Relaxed structures: Pnma SrHfO3(010) on I-42m Cu2CdSnS4(001)

1 cell of SrHfO3(010) on 1 of Cu2CdSnS4(001), with [001] along [100]; the film is strained by −3.5% and −3.8% in the plane and +2.8% along its normal. The learned potential PET-MAD placed the film on the substrate, for up to three pairs of terminations. DFT then relaxed up to 6 Å on each side of the interface, with the rest of the substrate held and the rest of the film rigid, and the same atoms of each slab alone.

The interface (5 Cd, 10 Cu, 10 Hf, 30 O, 20 S, 5 Sn and 10 Sr atoms), relaxed in r2SCAN+rVV10:
90
Lattice="5.559 0 0 0 5.559 0 0 0 60.48" pbc="T T F"
S 4.006 1.345 7.139
Cu 0.001 2.786 7.059
S 1.565 4.215 7.139
Cd 0.002 0 8.645
Sn 2.784 2.78 8.674
S 1.438 1.434 10.201
S 4.131 4.121 10.2
Cu 0.003 2.775 11.375
Cu 2.784 5.553 11.372
S 4.217 1.342 12.573
S 1.342 4.217 12.573
Sn 0 0 14.092
Cd 2.78 2.78 14.092
S 1.342 1.342 15.612
S 4.217 4.217 15.612
Cu 2.78 0 16.807
Cu 0 2.78 16.807
S 4.122 1.437 18.001
S 1.437 4.122 18.001
Cd 0 0 19.521
Sn 2.78 2.78 19.521
S 1.437 1.437 21.04
S 4.122 4.122 21.04
Cu 2.78 0 22.235
Cu 0 2.78 22.235
S 4.217 1.342 23.429
S 1.342 4.217 23.429
Sn 0 0 24.949
Cd 2.78 2.78 24.949
S 1.342 1.342 26.469
S 4.217 4.217 26.469
Cu 0.004 2.783 27.649
Cu 2.779 0 27.665
S 4.123 1.452 28.837
S 1.43 4.12 28.847
Cd 5.556 0.022 30.357
Sn 2.78 2.789 30.371
S 1.581 1.302 31.85
S 4.09 4.177 31.851
Cu 5.509 2.616 32.502
O 5.27 2.377 34.45
O 0.328 5.158 34.41
Hf 1.402 1.287 34.706
Hf 4.211 4.129 34.708
O 2.604 2.88 34.915
O 2.995 0.099 35.049
O 1.088 1.275 36.72
Sr 4.155 1.463 36.695
O 4.52 4.018 36.72
Sr 1.462 4.207 36.671
O 3.113 0.223 38.563
O 2.505 2.999 38.576
Hf 1.415 1.304 38.816
Hf 4.199 4.088 38.817
O 0.34 5.164 39.04
O 5.281 2.392 39.065
Sr 4.211 1.166 40.898
O 1.715 1.351 40.9
Sr 1.393 3.945 40.898
O 3.904 4.165 40.9
O 5.287 2.397 42.748
O 0.322 5.17 42.766
Hf 1.413 1.301 42.99
Hf 4.19 4.082 42.99
O 3.098 0.206 43.242
O 2.502 2.99 43.221
O 1.112 1.25 45.087
Sr 4.173 1.438 45.085
O 4.478 3.999 45.087
Sr 1.43 4.217 45.084
O 3.102 0.212 46.938
O 2.501 2.995 46.954
Hf 1.412 1.303 47.178
Hf 4.191 4.083 47.178
O 5.29 2.401 47.432
O 0.32 5.174 47.409
Sr 4.197 1.177 49.267
O 1.669 1.352 49.269
Sr 1.4 3.954 49.264
O 3.935 4.146 49.269
O 5.229 2.334 51.209
O 0.373 5.113 51.211
Hf 1.424 1.299 51.403
Hf 4.178 4.08 51.402
O 3.175 0.28 51.539
O 2.428 3.059 51.534
Sr 4.264 1.413 53.378
Sr 1.339 4.192 53.378
O 1.208 1.214 53.461
O 4.393 3.99 53.461

The strained slab of Pnma SrHfO3(010) alone (10 Hf, 30 O and 10 Sr atoms), relaxed in r2SCAN+rVV10:
50
Lattice="5.559 0 0 0 5.559 0 0 0 33.6" pbc="T T F"
O 5.3 2.416 7.255
O 0.319 5.195 7.251
Hf 1.351 1.327 7.595
Hf 4.268 4.107 7.595
O 2.984 0.086 7.795
O 2.633 2.868 7.784
Sr 4.129 1.447 9.498
Sr 1.491 4.224 9.5
O 1.08 1.27 9.579
O 4.538 4.042 9.578
O 3.111 0.225 11.406
O 2.511 3.002 11.416
Hf 1.416 1.309 11.676
Hf 4.203 4.092 11.676
O 5.286 2.401 11.926
O 0.339 5.175 11.908
Sr 4.214 1.173 13.754
O 1.717 1.359 13.756
Sr 1.395 3.951 13.754
O 3.906 4.172 13.756
O 5.29 2.404 15.604
O 0.325 5.177 15.622
Hf 1.415 1.308 15.846
Hf 4.193 4.088 15.846
O 3.101 0.213 16.098
O 2.505 2.997 16.077
O 1.115 1.257 17.943
Sr 4.176 1.445 17.941
O 4.48 4.006 17.943
Sr 1.432 4.224 17.94
O 3.105 0.219 19.794
O 2.503 3.002 19.81
Hf 1.415 1.31 20.034
Hf 4.194 4.09 20.034
O 5.292 2.408 20.288
O 0.323 5.181 20.265
Sr 4.2 1.184 22.123
O 1.671 1.359 22.125
Sr 1.403 3.962 22.12
O 3.938 4.152 22.125
O 5.232 2.341 24.065
O 0.376 5.12 24.067
Hf 1.426 1.306 24.259
Hf 4.181 4.087 24.258
O 3.178 0.287 24.395
O 2.43 3.066 24.39
Sr 4.266 1.421 26.234
Sr 1.341 4.199 26.234
O 1.211 1.221 26.317
O 4.396 3.997 26.317

The interface (5 Cd, 10 Cu, 10 Hf, 30 O, 20 S, 5 Sn and 10 Sr atoms), relaxed in r2SCAN+rVV10:
90
Lattice="5.559 0 0 0 5.559 0 0 0 60.48" pbc="T T F"
Cu 0.001 2.786 6.919
S 4.006 1.345 6.999
S 1.565 4.215 6.998
Cd 0.002 0 8.504
Sn 2.784 2.78 8.533
S 1.438 1.434 10.061
S 4.131 4.121 10.06
Cu 0.003 2.775 11.235
Cu 2.784 5.553 11.232
S 4.217 1.342 12.432
S 1.342 4.217 12.432
Sn 0 0 13.952
Cd 2.78 2.78 13.952
S 1.342 1.342 15.472
S 4.217 4.217 15.472
Cu 2.78 0 16.666
Cu 0 2.78 16.666
S 4.122 1.437 17.861
S 1.437 4.122 17.861
Cd 0 0 19.38
Sn 2.78 2.78 19.38
S 1.437 1.437 20.9
S 4.122 4.122 20.9
Cu 2.78 0 22.095
Cu 0 2.78 22.095
S 4.217 1.342 23.289
S 1.342 4.217 23.289
Sn 0 0 24.809
Cd 2.78 2.78 24.809
S 1.342 1.342 26.328
S 4.217 4.217 26.328
Cu 2.791 0.012 27.518
Cu 0.007 2.788 27.514
S 4.147 1.434 28.706
S 1.435 4.139 28.7
Sn 2.769 2.774 30.196
Cd 5.552 5.544 30.249
S 1.537 1.372 31.738
S 4.088 4.106 31.751
Cu 5.421 2.56 32.605
O 5.329 2.297 34.521
Sr 2.41 2.508 34.583
O 2.118 5.034 34.598
Sr 5.22 5.256 34.6
O 4.139 4.103 36.449
O 3.422 1.324 36.452
Hf 2.385 5.136 36.597
Hf 5.157 2.36 36.65
O 0.64 0.624 36.816
O 1.34 3.385 36.816
Sr 2.363 2.222 38.746
O 4.896 2.416 38.73
Sr 5.169 5.014 38.742
O 2.645 5.183 38.746
O 0.696 0.676 40.589
O 1.29 3.449 40.607
Hf 5.158 2.36 40.831
Hf 2.38 5.139 40.831
O 3.47 1.268 41.062
O 4.066 4.043 41.083
O 5.445 2.277 42.928
Sr 2.397 2.495 42.925
O 2.08 5.087 42.928
Sr 5.141 5.276 42.926
O 3.468 1.273 44.795
O 4.07 4.05 44.779
Hf 5.159 2.361 45.019
Hf 2.38 5.14 45.019
O 1.288 3.453 45.25
O 0.698 0.68 45.273
Sr 2.36 2.223 47.113
O 4.871 2.443 47.115
Sr 5.179 5.003 47.113
O 2.682 5.189 47.115
O 0.696 0.676 48.963
O 1.29 3.449 48.982
Hf 5.157 2.359 49.198
Hf 2.382 5.136 49.197
O 3.453 1.289 49.434
O 4.087 4.069 49.454
O 5.464 2.301 51.295
O 2.074 5.096 51.295
Sr 2.437 2.482 51.376
Sr 5.1 5.259 51.386
O 3.577 1.151 53.105
O 3.971 3.934 53.125
Hf 5.221 2.366 53.286
Hf 2.319 5.15 53.287
O 0.694 0.67 53.604
O 1.294 3.446 53.563

The strained slab of Pnma SrHfO3(010) alone (10 Hf, 30 O and 10 Sr atoms), relaxed in r2SCAN+rVV10:
50
Lattice="5.559 0 0 0 5.559 0 0 0 33.6" pbc="T T F"
O 5.377 2.288 7.269
O 2.219 5.072 7.269
Sr 2.34 2.464 7.367
Sr 5.257 5.246 7.366
O 3.425 1.34 9.205
O 4.171 4.12 9.197
Hf 5.173 2.361 9.333
Hf 2.422 5.139 9.333
O 0.668 0.618 9.514
O 1.369 3.396 9.51
Sr 2.391 2.234 11.472
O 4.934 2.418 11.457
Sr 5.2 5.016 11.469
O 2.661 5.183 11.457
O 0.724 0.68 13.311
O 1.317 3.453 13.329
Hf 5.186 2.364 13.554
Hf 2.408 5.143 13.554
O 3.497 1.273 13.784
O 4.093 4.048 13.805
Sr 2.425 2.5 15.648
Sr 5.168 5.28 15.648
O 5.473 2.282 15.65
O 2.107 5.091 15.651
O 3.496 1.277 17.517
O 4.098 4.054 17.501
Hf 5.187 2.365 17.741
Hf 2.408 5.144 17.741
O 0.726 0.684 17.995
O 1.315 3.457 17.972
Sr 2.388 2.227 19.835
O 4.899 2.447 19.838
Sr 5.206 5.007 19.835
O 2.71 5.193 19.837
O 0.724 0.68 21.685
O 1.317 3.453 21.704
Hf 5.185 2.363 21.92
Hf 2.41 5.141 21.92
O 3.48 1.294 22.156
O 4.114 4.073 22.176
O 5.492 2.306 24.017
O 2.102 5.101 24.017
Sr 2.465 2.487 24.098
Sr 5.128 5.264 24.108
O 3.604 1.155 25.827
O 3.998 3.939 25.847
Hf 5.249 2.371 26.008
Hf 2.346 5.154 26.009
O 0.722 0.674 26.327
O 1.321 3.45 26.286
